Relaxed structures from a DFT study of the aqueous cleavage of the Ga-As bond of Ga(OH)2(H2O)-AsH2 (a cluster model of GaAs) by H3PO4; 6 further explicit waters

They can include metastable forms and fragments. Learned potentials proposed many of the starting structures.

The reactants' complex (1 As, 1 Ga, 21 H, 13 O and 1 P atoms, singlet), relaxed in B3LYP-D4 in a continuum of water:
37
pbc="F F F"
O -1.083 1.181 0.591
Ga -1.065 2.068 -1.15
O 0.643 2.781 -1.132
O -0.86 0.46 -2.295
As -3.172 3.14 -1.637
O 1.268 -0.96 -1.355
P 0.737 -1.845 -0.132
O 1.917 -2.83 0.255
O -0.406 -2.678 -0.623
O 0.447 -0.905 1.034
O -1.674 -1.745 2.593
O -2.559 -1.383 -1.504
O 2.579 0.475 1.957
O 4.017 -1.768 1.421
O 2.676 1.097 -0.756
O -3.264 -0.211 0.93
H -1.98 0.736 0.757
H 0.754 3.492 -1.781
H -1.599 -0.203 -2.117
H -0.03 -0.042 -2.079
H -2.857 4.311 -0.71
H -2.591 3.852 -2.856
H 1.883 -0.174 -1.097
H 2.732 -2.411 0.681
H 3.647 -0.897 1.707
H -1.584 -1.382 3.487
H -0.857 -1.461 2.115
H -1.808 -1.962 -1.186
H -3.081 -1.92 -2.12
H 2.445 0.969 2.779
H 1.727 0.009 1.756
H 4.715 -1.553 0.783
H -2.843 -0.822 1.581
H 2.768 1.048 0.22
H 1.968 1.783 -0.91
H -3.191 -0.681 0.069
H -0.419 0.432 0.724

The products' complex (1 As, 1 Ga, 21 H, 13 O and 1 P atoms, singlet), relaxed in B3LYP-D4 in a continuum of water:
37
pbc="F F F"
O 1.944 -0.633 0.379
Ga 0.214 -0.722 -0.451
O 0.405 -1.545 -2.068
O -0.998 -1.393 0.772
As 0.731 -4.413 0.363
O -0.239 2.23 1.386
P -0.391 2.402 -0.181
O -1.837 2.976 -0.447
O 0.633 3.358 -0.682
O -0.349 1.009 -0.84
O -3.415 -1.158 -0.494
O 2.613 2.454 -2.303
O -1.913 0.58 2.371
O 3.723 0.215 -1.282
O 2.058 1.027 2.379
O -3.735 1.362 0.382
H 2.671 -0.325 -0.269
H 0.552 -2.497 -1.961
H -1.601 -0.231 1.891
H -0.768 -2.303 1.029
H 2.187 -4.029 0.136
H 1.06 -5.872 0.661
H 1.275 1.566 2.127
H -2.597 2.37 -0.166
H 2.005 -0.038 1.198
H -3.226 -1.25 -1.44
H -2.55 -1.331 -0.043
H 1.876 2.777 -1.724
H 2.2 2.288 -3.164
H -0.92 1.585 1.826
H -2.716 0.853 1.878
H 3.841 -0.415 -2.009
H 3.319 1.026 -1.696
H 1.835 0.64 3.24
H 0.476 -4.675 -1.117
H -4.658 1.654 0.351
H -3.705 0.456 -0.033

An intermediate (1 As, 1 Ga, 21 H, 13 O and 1 P atoms, singlet), relaxed in B3LYP-D4 in a continuum of water:
37
pbc="F F F"
O 0.016 -4.079 0.997
Ga 1.018 -0.203 1.282
O -0.868 -0.247 1.789
O 1.294 1.647 1.177
As 2.264 -1.779 2.625
O 0.997 -1.368 -2.962
P 0.368 -1.623 -1.546
O -1.133 -1.505 -1.541
O 0.846 -3.1 -1.27
O 1.047 -0.653 -0.567
O 1.517 1.099 -3.497
O -0.522 3.52 1.91
O -2.375 1.697 1.035
O 0.643 2.462 -1.324
O -1.854 1.217 -1.603
O -2.112 -2.363 0.805
H -3.072 -2.46 0.885
H 0.604 -3.708 1.678
H 2.193 1.889 1.448
H 1.231 1.635 -2.713
H 2.416 -0.821 3.8
H 3.599 -1.379 2.005
H -0.979 1.664 -1.58
H 1.182 -0.389 -3.19
H -0.824 -3.569 1.08
H 0.985 1.426 -4.239
H 0.192 2.872 1.676
H -0.348 4.298 1.359
H -1.363 -1.073 1.513
H -2.27 1.592 0.055
H -1.816 2.472 1.284
H 0.671 3.43 -1.339
H 0.942 2.192 -0.414
H -1.643 0.256 -1.599
H -1.46 0.54 1.503
H -1.917 -2.09 -0.132
H 0.531 -3.501 -0.39

An intermediate (1 As, 1 Ga, 21 H, 13 O and 1 P atoms, singlet), relaxed in B3LYP-D4 in a continuum of water:
37
pbc="F F F"
O -2.746 -1.196 -1.415
Ga -0.622 -1.206 -1.518
O -0.817 -1.985 -3.177
O 1.43 -1.145 -1.655
As -0.522 -2.619 0.531
O -0.287 0.857 1.098
P -0.47 1.626 -0.197
O -1.804 2.518 -0.099
O 0.649 2.584 -0.545
O -0.739 0.654 -1.387
O 2.889 -1.755 0.474
O -3.711 0.611 0.309
O -2.344 -0.103 2.49
O 2.262 1.308 -2.329
O 2.186 0.325 2.015
O 2.973 2.74 0.846
H -3.149 -2.058 -1.226
H 0.053 -2.211 -3.537
H 1.768 -0.243 -1.927
H 1.966 -1.404 -0.846
H 0.118 -3.958 0.323
H 0.235 -2.065 1.694
H 1.252 0.468 1.711
H -2.608 1.95 0.03
H -3.141 -0.551 -0.763
H 2.694 -0.982 1.075
H 3.83 -1.682 0.258
H -4.669 0.733 0.389
H -3.377 0.329 1.204
H -1.538 0.258 2.026
H -2.468 0.464 3.266
H 3.18 1.475 -2.068
H 1.713 1.847 -1.702
H 2.63 1.147 1.707
H -1.853 -2.971 1.119
H 2.101 2.743 0.374
H 2.937 3.497 1.45

A reactant or product on its own (15 H, 10 O and 1 P atoms, singlet), relaxed in B3LYP-D4 in a continuum of water:
26
pbc="F F F"
O -1.599 -1.016 -1.292
O 2.162 0.222 -1.175
O -1.789 1.6 -0.642
O 0.742 -1.314 -2.672
O 3.525 -1.153 0.533
O -2.941 1.298 1.825
O 1.594 -0.606 2.366
P 0.339 -0.161 1.68
O -0.357 -1.445 1.035
O -0.66 0.375 2.791
O 0.495 0.9 0.593
H -2.425 -1.488 -1.48
H -0.162 -1.238 -2.275
H 2.792 -0.347 -0.603
H 1.646 -0.4 -1.808
H -1.741 2.383 -1.212
H -0.889 1.484 -0.236
H -1.83 -0.056 -1.221
H 0.656 -0.992 -3.583
H 2.896 -0.982 1.285
H 4.364 -0.742 0.793
H -3.202 2.134 2.241
H -2.67 1.535 0.906
H -0.868 -1.29 0.19
H -1.536 0.734 2.443
H 1.46 0.565 -0.482
